Relaxed structures from a DFT study of these cases:
- bis(hexafluoroacetylacetonato)copper adsorbed on bare Cu(111)
- the reaction Cu(hfac)2 → Cu(hfac)* + hfac* (Cu(hfac)2 = bis(hexafluoroacetylacetonato)copper) on bare Cu(111)

They can include metastable forms and reference structures, such as a clean host or a free molecule. Learned potentials proposed many of the starting structures, and made any amorphous part.

A slab (C10Cu109F12H2O4), relaxed in r2SCAN+rVV10 with the first 54 atoms held:
137
Lattice="13.0813 0 0 -6.5407 11.3288 0 0 0 30" pbc="T T F"
Cu 2.907 0 6
Cu 7.267 0 6
Cu 11.628 0 6
Cu 0.727 1.259 6
Cu 5.087 1.259 6
Cu 9.448 1.259 6
Cu -1.454 2.518 6
Cu 2.907 2.518 6
Cu 7.267 2.518 6
Cu 0.727 3.776 6
Cu 5.087 3.776 6
Cu 9.448 3.776 6
Cu -1.454 5.035 6
Cu 2.907 5.035 6
Cu 7.267 5.035 6
Cu -3.634 6.294 6
Cu 0.727 6.294 6
Cu 5.087 6.294 6
Cu -1.454 7.552 6
Cu 2.907 7.552 6
Cu 7.267 7.552 6
Cu -3.634 8.811 6
Cu 0.727 8.811 6
Cu 5.087 8.811 6
Cu -5.814 10.07 6
Cu -1.454 10.07 6
Cu 2.907 10.07 6
Cu 1.454 0 8.056
Cu 5.814 0 8.056
Cu 10.174 0 8.056
Cu -0.727 1.259 8.056
Cu 3.634 1.259 8.056
Cu 7.994 1.259 8.056
Cu 1.454 2.518 8.056
Cu 5.814 2.518 8.056
Cu 10.174 2.518 8.056
Cu -0.727 3.776 8.056
Cu 3.634 3.776 8.056
Cu 7.994 3.776 8.056
Cu -2.907 5.035 8.056
Cu 1.454 5.035 8.056
Cu 5.814 5.035 8.056
Cu -0.727 6.294 8.056
Cu 3.634 6.294 8.056
Cu 7.994 6.294 8.056
Cu -2.907 7.552 8.056
Cu 1.454 7.552 8.056
Cu 5.814 7.552 8.056
Cu -5.087 8.811 8.056
Cu -0.727 8.811 8.056
Cu 3.634 8.811 8.056
Cu -2.907 10.07 8.056
Cu 1.454 10.07 8.056
Cu 5.814 10.07 8.056
Cu -0.001 0.001 10.095
Cu 4.354 0 10.085
Cu 2.177 1.263 10.095
Cu 6.532 1.254 10.088
Cu 10.901 1.26 10.103
Cu -0.004 2.518 10.102
Cu 4.36 2.523 10.092
Cu 8.715 2.5 10.076
Cu -2.175 3.772 10.074
Cu 2.18 3.776 10.095
Cu 6.555 3.791 10.132
Cu -0.004 5.031 10.098
Cu 4.365 5.037 10.098
Cu 8.711 5.034 10.091
Cu -2.159 6.305 10.107
Cu 2.184 6.295 10.092
Cu 6.556 6.281 10.135
Cu -4.368 7.566 10.076
Cu -0.007 7.553 10.144
Cu 4.368 7.552 10.093
Cu -2.175 8.791 10.123
Cu 2.163 8.804 10.126
Cu 6.538 8.815 10.095
Cu -4.364 10.079 10.09
Cu 0.001 10.056 10.113
Cu 4.36 10.068 10.094
Cu 2.179 11.318 10.094
Cu 9.446 3.716 12.049
Cu -3.645 6.343 12.048
Cu 2.892 0.012 12.136
Cu 7.27 0.01 12.12
Cu 9.448 1.236 12.126
Cu 0.723 1.259 12.135
Cu 5.077 1.263 12.12
Cu 2.901 2.516 12.13
Cu 7.264 2.49 12.117
Cu 11.628 2.508 12.15
Cu 0.727 3.759 12.137
Cu 5.087 3.769 12.125
Cu -1.466 5.006 12.137
Cu 2.917 5.022 12.131
Cu 0.753 6.239 12.108
Cu 5.092 6.292 12.137
Cu 2.929 7.533 12.127
Cu 7.262 7.581 12.129
Cu -3.658 8.841 12.12
Cu 5.089 8.811 12.134
Cu -5.822 10.082 12.138
Cu -1.489 10.108 12.095
Cu 2.928 10.07 12.133
Cu 5.091 11.325 12.133
Cu 0.769 8.824 12.204
Cu 7.298 5.036 12.274
Cu -1.475 7.536 12.25
O -0.252 8.363 13.931
Cu 9.868 5.023 13.98
O 7.78 5.004 14.438
O -2.297 6.627 14.729
F 0.22 11.126 14.903
F 5.066 3.353 14.999
O 10.203 3.448 15.113
C -0.522 8.869 15.069
C 7.304 4.144 15.237
F 5.344 5.496 15.19
F 10.241 0.647 15.308
F 1.713 9.603 15.297
C 5.814 4.315 15.592
C -2.472 7.494 15.611
C 0.449 9.955 15.551
C 9.314 2.779 15.685
F 8.268 7.702 15.698
C 7.945 3.058 15.82
C -1.602 8.562 15.88
C 9.849 1.473 16.3
H 7.355 2.398 16.438
C -3.753 7.363 16.451
H -1.762 9.149 16.771
F 5.611 4.211 16.911
F 9.155 6.093 16.851
F 0.333 10.199 16.857
F 8.937 0.819 17.031
F 10.908 1.711 17.076
F -3.753 8.141 17.537

A slab (C10Cu109F12H2O4), relaxed in r2SCAN+rVV10 with the first 54 atoms held:
137
Lattice="13.0813 0 0 -6.5407 11.3288 0 0 0 30" pbc="T T F"
Cu 2.907 0 6
Cu 7.267 0 6
Cu 11.628 0 6
Cu 0.727 1.259 6
Cu 5.087 1.259 6
Cu 9.448 1.259 6
Cu -1.454 2.518 6
Cu 2.907 2.518 6
Cu 7.267 2.518 6
Cu 0.727 3.776 6
Cu 5.087 3.776 6
Cu 9.448 3.776 6
Cu -1.454 5.035 6
Cu 2.907 5.035 6
Cu 7.267 5.035 6
Cu -3.634 6.294 6
Cu 0.727 6.294 6
Cu 5.087 6.294 6
Cu -1.454 7.552 6
Cu 2.907 7.552 6
Cu 7.267 7.552 6
Cu -3.634 8.811 6
Cu 0.727 8.811 6
Cu 5.087 8.811 6
Cu -5.814 10.07 6
Cu -1.454 10.07 6
Cu 2.907 10.07 6
Cu 1.454 0 8.056
Cu 5.814 0 8.056
Cu 10.174 0 8.056
Cu -0.727 1.259 8.056
Cu 3.634 1.259 8.056
Cu 7.994 1.259 8.056
Cu 1.454 2.518 8.056
Cu 5.814 2.518 8.056
Cu 10.174 2.518 8.056
Cu -0.727 3.776 8.056
Cu 3.634 3.776 8.056
Cu 7.994 3.776 8.056
Cu -2.907 5.035 8.056
Cu 1.454 5.035 8.056
Cu 5.814 5.035 8.056
Cu -0.727 6.294 8.056
Cu 3.634 6.294 8.056
Cu 7.994 6.294 8.056
Cu -2.907 7.552 8.056
Cu 1.454 7.552 8.056
Cu 5.814 7.552 8.056
Cu -5.087 8.811 8.056
Cu -0.727 8.811 8.056
Cu 3.634 8.811 8.056
Cu -2.907 10.07 8.056
Cu 1.454 10.07 8.056
Cu 5.814 10.07 8.056
Cu 4.363 0 10.095
Cu 8.726 0.016 10.126
Cu 13.078 0.003 10.097
Cu 10.885 1.247 10.104
Cu 2.192 1.258 10.091
Cu 6.542 1.256 10.099
Cu 0.013 2.512 10.076
Cu 4.366 2.518 10.092
Cu 8.72 2.507 10.097
Cu -2.172 3.785 10.108
Cu 2.185 3.777 10.091
Cu 6.545 3.777 10.09
Cu -0.021 5.029 10.132
Cu 4.362 5.035 10.094
Cu 8.718 5.062 10.107
Cu 2.177 6.288 10.095
Cu 6.533 6.304 10.09
Cu -4.353 7.544 10.123
Cu -0.003 7.54 10.09
Cu 4.357 7.555 10.093
Cu -2.185 8.809 10.085
Cu 2.178 8.808 10.087
Cu 6.542 8.816 10.094
Cu -4.363 10.074 10.092
Cu 0.003 10.069 10.095
Cu 4.362 10.069 10.092
Cu -2.195 6.267 10.162
Cu 2.918 0.002 12.134
Cu 7.262 0 12.131
Cu 0.757 1.237 12.113
Cu 5.088 1.256 12.133
Cu -1.399 2.469 12.066
Cu 2.925 2.511 12.129
Cu 7.244 2.524 12.121
Cu 0.769 3.745 12.119
Cu 5.078 3.775 12.128
Cu 9.401 3.803 12.062
Cu 2.911 5.03 12.132
Cu 7.232 5.049 12.102
Cu 0.74 6.287 12.124
Cu 5.069 6.295 12.126
Cu 2.904 7.547 12.129
Cu -1.451 7.58 12.083
Cu 7.234 7.568 12.128
Cu -3.635 8.845 12.117
Cu 0.731 8.81 12.116
Cu 5.079 8.805 12.131
Cu -5.809 10.066 12.137
Cu -1.45 10.076 12.13
Cu 2.911 10.058 12.1
Cu 5.101 11.296 12.136
Cu 9.451 1.285 12.246
Cu -1.454 4.942 12.276
Cu 9.412 6.352 12.287
Cu 10.46 2.99 14.031
O -1.126 5.584 14.256
O 9.322 1.274 14.557
C -1.84 6.535 14.634
C -3.265 6.619 14.578
H -3.691 7.579 14.842
C 9.012 5.493 14.922
O -1.022 2.279 14.967
O 9.314 4.289 14.971
F 1.149 10.632 15.021
C 9.868 0.275 15.099
F 6.708 4.91 15.054
F 7.159 7.031 15.127
F 0.171 7.755 15.053
F 1.458 1.44 15.167
F -1.685 8.876 15.172
F 2.826 9.263 15.174
C 12.192 1.082 15.308
C 11.22 0.072 15.379
C -1.118 7.676 15.39
C 7.605 5.809 15.478
C 2.37 10.477 15.543
F -5.729 10.735 15.542
C 0.529 0.701 15.782
H 4.976 10.438 15.77
F -1.188 7.429 16.707
F 7.638 5.761 16.815
F 2.248 10.472 16.877
F 0.646 0.903 17.102

A slab (C10Cu109F12H2O4), relaxed in r2SCAN+rVV10 with the first 54 atoms held:
137
Lattice="13.0813 0 0 -6.5407 11.3288 0 0 0 30" pbc="T T F"
Cu 2.907 0 6
Cu 7.267 0 6
Cu 11.628 0 6
Cu 0.727 1.259 6
Cu 5.087 1.259 6
Cu 9.448 1.259 6
Cu -1.454 2.518 6
Cu 2.907 2.518 6
Cu 7.267 2.518 6
Cu 0.727 3.776 6
Cu 5.087 3.776 6
Cu 9.448 3.776 6
Cu -1.454 5.035 6
Cu 2.907 5.035 6
Cu 7.267 5.035 6
Cu -3.634 6.294 6
Cu 0.727 6.294 6
Cu 5.087 6.294 6
Cu -1.454 7.552 6
Cu 2.907 7.552 6
Cu 7.267 7.552 6
Cu -3.634 8.811 6
Cu 0.727 8.811 6
Cu 5.087 8.811 6
Cu -5.814 10.07 6
Cu -1.454 10.07 6
Cu 2.907 10.07 6
Cu 1.454 0 8.056
Cu 5.814 0 8.056
Cu 10.174 0 8.056
Cu -0.727 1.259 8.056
Cu 3.634 1.259 8.056
Cu 7.994 1.259 8.056
Cu 1.454 2.518 8.056
Cu 5.814 2.518 8.056
Cu 10.174 2.518 8.056
Cu -0.727 3.776 8.056
Cu 3.634 3.776 8.056
Cu 7.994 3.776 8.056
Cu -2.907 5.035 8.056
Cu 1.454 5.035 8.056
Cu 5.814 5.035 8.056
Cu -0.727 6.294 8.056
Cu 3.634 6.294 8.056
Cu 7.994 6.294 8.056
Cu -2.907 7.552 8.056
Cu 1.454 7.552 8.056
Cu 5.814 7.552 8.056
Cu -5.087 8.811 8.056
Cu -0.727 8.811 8.056
Cu 3.634 8.811 8.056
Cu -2.907 10.07 8.056
Cu 1.454 10.07 8.056
Cu 5.814 10.07 8.056
Cu -0.002 0.001 10.097
Cu 2.18 1.26 10.097
Cu 6.536 1.255 10.092
Cu 10.901 1.259 10.104
Cu -0.002 2.519 10.104
Cu 4.361 2.519 10.095
Cu 8.72 2.516 10.1
Cu 2.187 3.774 10.095
Cu 6.545 3.779 10.106
Cu 10.899 3.766 10.075
Cu 0.011 5.031 10.079
Cu 4.364 5.038 10.095
Cu 8.716 5.029 10.081
Cu -2.171 6.304 10.103
Cu 2.184 6.297 10.094
Cu 6.546 6.292 10.108
Cu 4.365 7.555 10.093
Cu 8.712 7.562 10.081
Cu -2.175 8.787 10.134
Cu 2.162 8.807 10.123
Cu 6.539 8.817 10.095
Cu -4.361 10.075 10.093
Cu 0.004 10.054 10.121
Cu 4.359 10.069 10.095
Cu -2.182 11.324 10.088
Cu 2.178 11.326 10.098
Cu -0.015 7.555 10.162
Cu 2.898 0.004 12.137
Cu 7.265 0.02 12.12
Cu 11.627 0.002 12.139
Cu 0.728 1.255 12.133
Cu 5.077 1.258 12.121
Cu 9.449 1.262 12.136
Cu 2.911 2.512 12.136
Cu 7.266 2.516 12.121
Cu 11.628 2.512 12.146
Cu 0.747 3.756 12.134
Cu 5.086 3.774 12.129
Cu 9.455 3.773 12.121
Cu -1.414 5.001 12.063
Cu 2.923 5.022 12.134
Cu 0.757 6.248 12.112
Cu 5.094 6.29 12.139
Cu 9.399 6.313 12.064
Cu 2.936 7.535 12.116
Cu 7.25 7.566 12.131
Cu -3.665 8.829 12.124
Cu 5.087 8.815 12.133
Cu -1.483 10.083 12.115
Cu 2.923 10.083 12.126
Cu 7.258 10.077 12.137
Cu 7.266 5.034 12.163
Cu 0.728 8.817 12.214
Cu -1.492 7.517 12.286
Cu -2.829 5.192 13.993
O 0.616 8.526 14.169
O -1.84 7.074 14.4
O 8.492 4.737 14.847
F 7.069 0.158 14.922
F 6.224 2.994 14.937
O -1.79 3.906 15.082
C 0.106 9.163 15.123
F 12.227 1.259 15.224
F -4.322 7.701 15.432
C -1.97 7.872 15.376
F 2.218 10.219 15.411
C 8.378 3.729 15.592
C 0.91 10.382 15.618
C 10.726 3.005 15.747
C -1.111 8.9 15.756
C 9.367 2.849 16.038
C 6.925 3.443 16.008
C -3.234 7.642 16.218
C 11.706 1.939 16.269
F 6.326 4.556 16.435
H -1.388 9.506 16.605
H 9.07 2.019 16.659
F -3.194 6.418 16.774
F -0.36 2.509 16.924
F 0.718 10.649 16.913
F 6.819 2.516 16.966
F 11.135 1.044 17.084
F -3.388 8.533 17.201

A slab (C10Cu109F12H2O4), relaxed in r2SCAN+rVV10 with the first 54 atoms held:
137
Lattice="13.0813 0 0 -6.5407 11.3288 0 0 0 30" pbc="T T F"
Cu 2.907 0 6
Cu 7.267 0 6
Cu 11.628 0 6
Cu 0.727 1.259 6
Cu 5.087 1.259 6
Cu 9.448 1.259 6
Cu -1.454 2.518 6
Cu 2.907 2.518 6
Cu 7.267 2.518 6
Cu 0.727 3.776 6
Cu 5.087 3.776 6
Cu 9.448 3.776 6
Cu -1.454 5.035 6
Cu 2.907 5.035 6
Cu 7.267 5.035 6
Cu -3.634 6.294 6
Cu 0.727 6.294 6
Cu 5.087 6.294 6
Cu -1.454 7.552 6
Cu 2.907 7.552 6
Cu 7.267 7.552 6
Cu -3.634 8.811 6
Cu 0.727 8.811 6
Cu 5.087 8.811 6
Cu -5.814 10.07 6
Cu -1.454 10.07 6
Cu 2.907 10.07 6
Cu 1.454 0 8.056
Cu 5.814 0 8.056
Cu 10.174 0 8.056
Cu -0.727 1.259 8.056
Cu 3.634 1.259 8.056
Cu 7.994 1.259 8.056
Cu 1.454 2.518 8.056
Cu 5.814 2.518 8.056
Cu 10.174 2.518 8.056
Cu -0.727 3.776 8.056
Cu 3.634 3.776 8.056
Cu 7.994 3.776 8.056
Cu -2.907 5.035 8.056
Cu 1.454 5.035 8.056
Cu 5.814 5.035 8.056
Cu -0.727 6.294 8.056
Cu 3.634 6.294 8.056
Cu 7.994 6.294 8.056
Cu -2.907 7.552 8.056
Cu 1.454 7.552 8.056
Cu 5.814 7.552 8.056
Cu -5.087 8.811 8.056
Cu -0.727 8.811 8.056
Cu 3.634 8.811 8.056
Cu -2.907 10.07 8.056
Cu 1.454 10.07 8.056
Cu 5.814 10.07 8.056
Cu 4.353 0.011 10.09
Cu 10.898 1.246 10.09
Cu 2.176 1.261 10.093
Cu 6.548 1.25 10.123
Cu -0.003 2.514 10.087
Cu 4.362 2.522 10.094
Cu 8.716 2.515 10.085
Cu -2.178 3.775 10.095
Cu 2.182 3.775 10.092
Cu 6.538 3.78 10.093
Cu 4.357 5.038 10.097
Cu 8.724 5.035 10.095
Cu 0.005 5.05 10.125
Cu -2.179 6.292 10.099
Cu 2.164 6.282 10.105
Cu 6.552 6.293 10.091
Cu -0.001 7.542 10.097
Cu 4.373 7.547 10.076
Cu -4.355 7.553 10.092
Cu -2.176 8.812 10.09
Cu 2.189 8.82 10.108
Cu 6.545 8.812 10.091
Cu -4.359 10.07 10.094
Cu -0.003 10.097 10.106
Cu 4.339 10.064 10.132
Cu 6.537 11.323 10.094
Cu 2.165 11.302 10.162
Cu 2.888 0.002 12.127
Cu 0.723 1.253 12.128
Cu 5.054 1.274 12.128
Cu 9.451 1.286 12.082
Cu -1.45 2.516 12.116
Cu 2.899 2.511 12.131
Cu 7.266 2.551 12.118
Cu 0.731 3.765 12.099
Cu 5.092 3.772 12.138
Cu 9.451 3.782 12.13
Cu -1.459 5.035 12.131
Cu 2.921 5.003 12.137
Cu 7.278 5.037 12.134
Cu -3.633 6.292 12.134
Cu 5.117 6.272 12.114
Cu 2.963 7.504 12.065
Cu 7.285 7.546 12.129
Cu -1.478 7.56 12.12
Cu -3.644 8.811 12.128
Cu 0.68 8.839 12.063
Cu 5.129 8.78 12.119
Cu -5.811 10.066 12.131
Cu -1.489 10.084 12.103
Cu 5.1 11.322 12.123
Cu 0.731 6.322 12.246
Cu 7.232 0.058 12.285
Cu 2.905 9.976 12.277
Cu 1.747 8.034 14.03
O 3.243 10.628 14.253
O 0.598 6.317 14.548
C 9.07 0.247 14.638
C 7.645 0.332 14.584
H 7.219 1.293 14.848
C 0.302 10.535 14.928
F -1.041 4.349 15.004
O 3.337 7.316 14.976
O 0.606 9.331 14.977
F 4.987 0.741 15.128
F 11.083 1.461 15.065
C 1.139 5.316 15.093
F -2.001 9.949 15.06
F 9.229 2.584 15.188
F 0.634 2.976 15.151
F 5.814 6.463 15.175
C 3.465 6.119 15.316
C 9.793 1.382 15.401
C 2.489 5.111 15.382
C 0.179 4.188 15.527
C -1.106 10.85 15.482
F 5.157 4.435 15.561
H 2.782 4.147 15.775
C 4.88 5.732 15.794
F 9.723 1.128 16.716
F -1.074 10.804 16.82
F 0.055 4.174 16.861
F 4.999 5.942 17.113

A slab (C10Cu109F12H2O4), relaxed in r2SCAN+rVV10 with the first 54 atoms held:
137
Lattice="13.0813 0 0 -6.5407 11.3288 0 0 0 30" pbc="T T F"
Cu 2.907 0 6
Cu 7.267 0 6
Cu 11.628 0 6
Cu 0.727 1.259 6
Cu 5.087 1.259 6
Cu 9.448 1.259 6
Cu -1.454 2.518 6
Cu 2.907 2.518 6
Cu 7.267 2.518 6
Cu 0.727 3.776 6
Cu 5.087 3.776 6
Cu 9.448 3.776 6
Cu -1.454 5.035 6
Cu 2.907 5.035 6
Cu 7.267 5.035 6
Cu -3.634 6.294 6
Cu 0.727 6.294 6
Cu 5.087 6.294 6
Cu -1.454 7.552 6
Cu 2.907 7.552 6
Cu 7.267 7.552 6
Cu -3.634 8.811 6
Cu 0.727 8.811 6
Cu 5.087 8.811 6
Cu -5.814 10.07 6
Cu -1.454 10.07 6
Cu 2.907 10.07 6
Cu 1.454 0 8.056
Cu 5.814 0 8.056
Cu 10.174 0 8.056
Cu -0.727 1.259 8.056
Cu 3.634 1.259 8.056
Cu 7.994 1.259 8.056
Cu 1.454 2.518 8.056
Cu 5.814 2.518 8.056
Cu 10.174 2.518 8.056
Cu -0.727 3.776 8.056
Cu 3.634 3.776 8.056
Cu 7.994 3.776 8.056
Cu -2.907 5.035 8.056
Cu 1.454 5.035 8.056
Cu 5.814 5.035 8.056
Cu -0.727 6.294 8.056
Cu 3.634 6.294 8.056
Cu 7.994 6.294 8.056
Cu -2.907 7.552 8.056
Cu 1.454 7.552 8.056
Cu 5.814 7.552 8.056
Cu -5.087 8.811 8.056
Cu -0.727 8.811 8.056
Cu 3.634 8.811 8.056
Cu -2.907 10.07 8.056
Cu 1.454 10.07 8.056
Cu 5.814 10.07 8.056
Cu 4.359 0.001 10.095
Cu 13.076 -0.001 10.095
Cu 10.896 1.242 10.079
Cu 2.18 1.259 10.099
Cu 6.541 1.255 10.088
Cu 0.009 2.525 10.112
Cu 4.358 2.518 10.095
Cu 8.738 2.533 10.132
Cu 2.161 3.772 10.131
Cu 6.547 3.778 10.094
Cu 10.888 3.778 10.112
Cu 0.018 5.021 10.114
Cu 4.362 5.033 10.088
Cu 8.733 5.024 10.134
Cu -2.182 6.305 10.081
Cu 2.181 6.295 10.089
Cu 6.545 6.292 10.097
Cu -0.003 7.55 10.097
Cu 4.36 7.549 10.095
Cu 8.717 7.554 10.094
Cu -2.186 8.82 10.094
Cu 2.175 8.808 10.098
Cu 6.537 8.811 10.096
Cu -4.365 10.071 10.093
Cu -0.004 10.066 10.098
Cu 4.353 10.058 10.095
Cu 2.174 11.324 10.094
Cu 0.731 1.221 12.121
Cu 9.43 1.219 12.123
Cu 5.088 1.254 12.13
Cu 2.912 2.505 12.129
Cu 7.257 2.505 12.101
Cu 11.608 2.454 12.068
Cu 5.085 3.774 12.115
Cu 2.915 5.048 12.101
Cu 7.26 5.038 12.129
Cu -1.445 5.097 12.069
Cu -3.634 6.334 12.124
Cu 0.748 6.325 12.124
Cu 5.087 6.294 12.129
Cu -1.452 7.586 12.12
Cu 2.914 7.557 12.134
Cu 7.264 7.554 12.131
Cu -3.638 8.824 12.132
Cu 0.728 8.82 12.141
Cu 5.087 8.798 12.135
Cu -1.455 10.079 12.135
Cu 2.902 10.056 12.139
Cu 7.268 10.056 12.134
Cu -3.631 11.322 12.132
Cu 0.718 11.322 12.134
Cu 5.084 11.293 12.12
Cu 0.69 3.756 12.278
Cu 9.487 3.792 12.287
Cu -1.472 3.777 14.058
O 0.816 3.565 14.398
O 9.245 4.004 14.379
O 11.368 2.014 14.909
O -1.304 5.544 14.923
F 3.262 2.886 14.952
C 8.607 3.132 15.031
C 1.459 4.445 15.037
F 6.812 4.7 14.968
F 6.277 2.616 15.247
F 3.789 4.976 15.204
F -1.643 8.123 15.18
F 5.153 10.765 15.172
C 10.345 1.394 15.276
C -0.286 6.173 15.289
C 9.022 1.849 15.382
C 1.041 5.726 15.39
C 7.207 3.551 15.528
C 2.871 4.038 15.51
F 0.476 8.435 15.506
F 3.032 10.463 15.496
H 8.297 1.188 15.84
H 1.765 6.391 15.841
C -0.557 7.614 15.77
C 4.068 11.281 15.759
F 2.89 3.877 16.839
F 7.213 3.723 16.857
F -0.76 7.631 17.096
F 4.269 11.264 17.086

A slab (C10Cu109F12H2O4), relaxed in r2SCAN+rVV10 with the first 54 atoms held:
137
Lattice="13.0813 0 0 -6.5407 11.3288 0 0 0 30" pbc="T T F"
Cu 2.907 0 6
Cu 7.267 0 6
Cu 11.628 0 6
Cu 0.727 1.259 6
Cu 5.087 1.259 6
Cu 9.448 1.259 6
Cu -1.454 2.518 6
Cu 2.907 2.518 6
Cu 7.267 2.518 6
Cu 0.727 3.776 6
Cu 5.087 3.776 6
Cu 9.448 3.776 6
Cu -1.454 5.035 6
Cu 2.907 5.035 6
Cu 7.267 5.035 6
Cu -3.634 6.294 6
Cu 0.727 6.294 6
Cu 5.087 6.294 6
Cu -1.454 7.552 6
Cu 2.907 7.552 6
Cu 7.267 7.552 6
Cu -3.634 8.811 6
Cu 0.727 8.811 6
Cu 5.087 8.811 6
Cu -5.814 10.07 6
Cu -1.454 10.07 6
Cu 2.907 10.07 6
Cu 1.454 0 8.056
Cu 5.814 0 8.056
Cu 10.174 0 8.056
Cu -0.727 1.259 8.056
Cu 3.634 1.259 8.056
Cu 7.994 1.259 8.056
Cu 1.454 2.518 8.056
Cu 5.814 2.518 8.056
Cu 10.174 2.518 8.056
Cu -0.727 3.776 8.056
Cu 3.634 3.776 8.056
Cu 7.994 3.776 8.056
Cu -2.907 5.035 8.056
Cu 1.454 5.035 8.056
Cu 5.814 5.035 8.056
Cu -0.727 6.294 8.056
Cu 3.634 6.294 8.056
Cu 7.994 6.294 8.056
Cu -2.907 7.552 8.056
Cu 1.454 7.552 8.056
Cu 5.814 7.552 8.056
Cu -5.087 8.811 8.056
Cu -0.727 8.811 8.056
Cu 3.634 8.811 8.056
Cu -2.907 10.07 8.056
Cu 1.454 10.07 8.056
Cu 5.814 10.07 8.056
Cu 8.707 0.001 10.112
Cu 6.555 1.24 10.124
Cu 2.183 1.26 10.09
Cu 10.905 1.254 10.09
Cu 0.001 2.515 10.095
Cu 4.359 2.518 10.084
Cu 8.722 2.514 10.096
Cu 2.177 3.78 10.095
Cu 6.539 3.77 10.095
Cu 10.9 3.771 10.093
Cu -0.002 5.033 10.094
Cu 4.355 5.037 10.091
Cu 8.719 5.028 10.093
Cu -2.188 6.284 10.087
Cu 2.182 6.307 10.123
Cu 6.543 6.291 10.088
Cu -4.357 7.548 10.093
Cu -0.01 7.546 10.076
Cu 4.344 7.559 10.123
Cu -2.171 8.826 10.129
Cu 2.18 8.804 10.096
Cu 6.541 8.806 10.097
Cu -4.359 10.063 10.096
Cu 4.375 10.071 10.082
Cu -6.529 11.328 10.092
Cu -2.179 11.312 10.11
Cu -0.019 10.093 10.155
Cu 2.871 0.006 12.116
Cu 11.654 0.01 12.112
Cu 0.727 1.266 12.132
Cu 5.067 1.266 12.075
Cu 9.485 1.279 12.117
Cu -1.443 2.525 12.13
Cu 2.902 2.52 12.126
Cu 7.282 2.529 12.121
Cu 0.727 3.774 12.132
Cu 5.087 3.773 12.116
Cu 9.451 3.778 12.134
Cu -1.461 5.021 12.128
Cu 2.905 5.029 12.128
Cu 7.267 5.031 12.13
Cu 0.702 6.271 12.127
Cu 5.094 6.287 12.098
Cu 9.436 6.28 12.126
Cu -1.478 7.524 12.102
Cu 7.265 7.539 12.13
Cu -3.667 8.792 12.132
Cu 0.687 8.769 12.069
Cu 5.118 8.81 12.143
Cu -5.813 10.069 12.138
Cu 2.964 10.078 12.075
Cu 2.885 7.564 12.24
Cu -1.521 10.068 12.286
Cu 0.796 11.296 12.269
Cu 1.932 9.227 14.048
O 7.01 0.46 14.287
O 2.863 7.38 14.576
C -1.519 10.487 14.595
C 5.826 0.336 14.657
C -0.961 9.219 14.93
H -2.561 10.611 14.862
F 3.79 4.984 15.01
O 0.228 8.861 14.964
O 3.356 10.258 14.964
F 11.863 0.663 15.136
F 5.804 2.692 15.057
F -1.631 6.939 15.076
C 4.009 7.36 15.098
F -3.228 8.407 15.134
F 3.891 1.673 15.17
F 5.802 5.774 15.209
C 4.466 9.779 15.294
C 5.21 1.547 15.399
C 4.863 8.435 15.358
C 4.513 5.972 15.549
C -1.95 8.171 15.49
F 6.765 10.423 15.532
H 5.852 8.216 15.735
C 5.5 10.823 15.763
F 5.378 1.371 16.718
F -1.895 8.183 16.828
F 4.428 5.862 16.883
F 5.376 11.038 17.081
